Relaxed structures: Fm-3m Al(111) on P2/c NiWO4(120)

8 cells of Al(111) on 1 of NiWO4(120), with [1-21] along [001]; the film is strained by +0.4% and −4.8% in the plane and +2.0% along its normal. The learned potential PET-MAD placed the film on the substrate, for up to three pairs of terminations. DFT then relaxed up to 6 Å on each side of the interface, with the rest of the substrate held and the rest of the film rigid, and the same atoms of each slab alone.

The interface (Al48Ni16O64W16), relaxed in r2SCAN+rVV10:
144
Lattice="4.89 0 0 -0.0401 10.7144 0 0 0 48" pbc="T T F"
O 0.711 5.124 7.009
O 4.346 8.455 7.126
Ni 0.626 6.974 7.574
O 1.527 2.332 7.968
W 1.45 4.073 8.257
O 2.759 10.478 8.274
O 3.063 4.756 8.421
O 2.135 7.769 8.561
W 3.605 9.003 8.652
Ni 1.275 0.723 9.214
O 4.682 7.123 9.479
O 0.288 9.588 9.531
O 4.431 1.648 9.699
O 0.574 4.386 9.791
Ni 3.745 5.429 10.168
W 1.246 7.885 10.509
O 2.782 8.948 10.636
O 2.957 3.675 10.939
O 2.008 6.321 10.9
O 2.145 1.015 11.058
W 3.71 2.065 11.234
Ni 1.262 4.473 11.75
O 0.451 8.313 12.044
O 4.605 0.383 12.124
O 4.434 5.591 12.12
O 0.374 2.723 12.152
Ni 3.644 9.368 12.508
W 1.253 1.059 13.019
O 2.817 2.132 13.21
O 2.912 7.599 13.359
O 1.978 10.174 13.353
O 2.114 4.926 13.502
W 3.678 6 13.693
Ni 1.222 8.422 14.106
O 4.559 4.284 14.54
O 4.423 9.459 14.509
O 0.487 1.475 14.599
O 0.351 6.651 14.567
Ni 3.688 2.512 15.002
W 1.232 4.935 15.415
O 2.796 6.008 15.606
O 1.998 3.336 15.749
O 2.932 0.761 15.755
O 2.094 8.802 15.897
W 3.657 9.876 16.089
Ni 1.242 1.584 16.502
O 4.444 2.621 16.905
O 4.538 8.16 16.936
O 0.467 5.351 16.995
O 0.332 10.527 16.963
Ni 3.667 6.388 17.397
W 1.212 8.811 17.811
O 2.776 9.884 18.002
O 1.978 7.212 18.145
O 2.912 4.637 18.151
O 2.113 1.964 18.294
W 3.678 3.037 18.485
Ni 1.222 5.46 18.898
O 4.559 1.322 19.332
O 4.423 6.497 19.301
O 0.351 3.688 19.359
O 0.447 9.227 19.391
Ni 3.647 10.264 19.793
W 1.232 1.973 20.207
O 2.796 3.046 20.398
O 1.998 0.373 20.541
O 2.892 8.513 20.547
O 2.094 5.84 20.689
W 3.64 6.895 20.87
Ni 1.192 9.337 21.303
O 4.528 5.219 21.74
O 0.427 2.402 21.758
O 0.32 7.574 21.762
O 4.397 10.372 21.761
Ni 3.62 3.458 22.146
W 1.173 5.921 22.674
O 2.753 6.941 22.838
O 2.854 1.671 22.914
O 1.968 4.298 23.028
O 2.054 9.702 23.118
W 3.66 0.115 23.329
Ni 1.115 2.506 23.607
O 4.314 3.533 24.04
O 0.282 0.789 24.233
O 0.397 6.32 24.195
O 4.537 9.082 24.225
Ni 3.642 7.286 24.643
W 1.277 9.699 24.996
O 2.759 0.177 25.176
O 1.658 3.081 25.404
W 3.232 3.874 25.421
O 2.094 8.214 25.448
O 3.095 5.612 25.71
O 0.53 10.14 26.671
O 3.948 3.014 26.882
Ni 4.547 1.11 26.98
Al 0.749 9.785 28.447
Al 3.334 3.102 28.656
Al 3.22 0.39 28.846
Al 3.271 5.788 28.819
Al 0.789 7.133 28.815
Al 3.204 8.439 28.823
Al 0.915 1.781 28.921
Al 0.902 4.475 28.897
Al 4.051 9.795 31.142
Al 1.62 0.4 31.175
Al 4.063 1.762 31.159
Al 1.64 3.096 31.235
Al 4.056 4.429 31.165
Al 1.61 5.777 31.211
Al 4.042 7.116 31.182
Al 1.588 8.464 31.163
Al 0.017 0.415 33.514
Al 2.457 1.754 33.514
Al 0.007 3.093 33.514
Al 2.447 4.432 33.514
Al -0.003 5.772 33.514
Al 2.437 7.111 33.514
Al -0.013 8.45 33.514
Al 2.427 9.79 33.514
Al 3.277 0.415 35.855
Al 0.827 1.754 35.855
Al 3.267 3.093 35.855
Al 0.817 4.432 35.855
Al 3.257 5.772 35.855
Al 0.807 7.111 35.855
Al 3.247 8.45 35.855
Al 0.797 9.79 35.855
Al 1.673 0.423 38.194
Al 4.113 1.762 38.194
Al 1.663 3.101 38.194
Al 4.103 4.441 38.194
Al 1.653 5.78 38.194
Al 4.093 7.119 38.194
Al 1.643 8.458 38.194
Al 4.083 9.798 38.194
Al 0.058 0.428 40.557
Al 2.498 1.767 40.557
Al 0.048 3.107 40.557
Al 2.488 4.446 40.557
Al 0.038 5.785 40.557
Al 2.478 7.125 40.557
Al 0.028 8.464 40.557
Al 2.468 9.803 40.557

The strained slab of Fm-3m Al(111) alone (Al48), relaxed in r2SCAN+rVV10:
48
Lattice="4.89 0 0 -0.0401 10.7144 0 0 0 25.6" pbc="T T F"
Al 3.637 0.442 6.937
Al 1.187 1.782 6.937
Al 3.627 3.121 6.936
Al 1.177 4.46 6.937
Al 3.617 5.799 6.937
Al 1.167 7.139 6.937
Al 3.607 8.478 6.937
Al 1.157 9.818 6.936
Al 2.036 0.44 9.309
Al 4.476 1.78 9.309
Al 2.026 3.119 9.309
Al 4.466 4.458 9.309
Al 2.016 5.798 9.309
Al 4.456 7.137 9.309
Al 2.006 8.476 9.309
Al 4.446 9.815 9.309
Al 0.429 0.446 11.625
Al 2.869 1.785 11.625
Al 0.419 3.125 11.625
Al 2.859 4.464 11.625
Al 0.409 5.803 11.625
Al 2.849 7.143 11.625
Al 0.399 8.482 11.625
Al 2.839 9.821 11.625
Al 3.689 0.446 13.967
Al 1.239 1.785 13.967
Al 3.679 3.125 13.967
Al 1.229 4.464 13.967
Al 3.669 5.803 13.967
Al 1.219 7.143 13.967
Al 3.659 8.482 13.967
Al 1.209 9.821 13.967
Al 2.085 0.454 16.306
Al 4.525 1.793 16.306
Al 2.075 3.133 16.306
Al 4.515 4.472 16.306
Al 2.065 5.811 16.306
Al 4.505 7.151 16.306
Al 2.054 8.49 16.306
Al 4.495 9.829 16.306
Al 0.47 0.46 18.669
Al 2.91 1.799 18.669
Al 0.46 3.138 18.669
Al 2.9 4.477 18.669
Al 0.45 5.817 18.669
Al 2.89 7.156 18.669
Al 0.44 8.495 18.669
Al 2.88 9.835 18.669
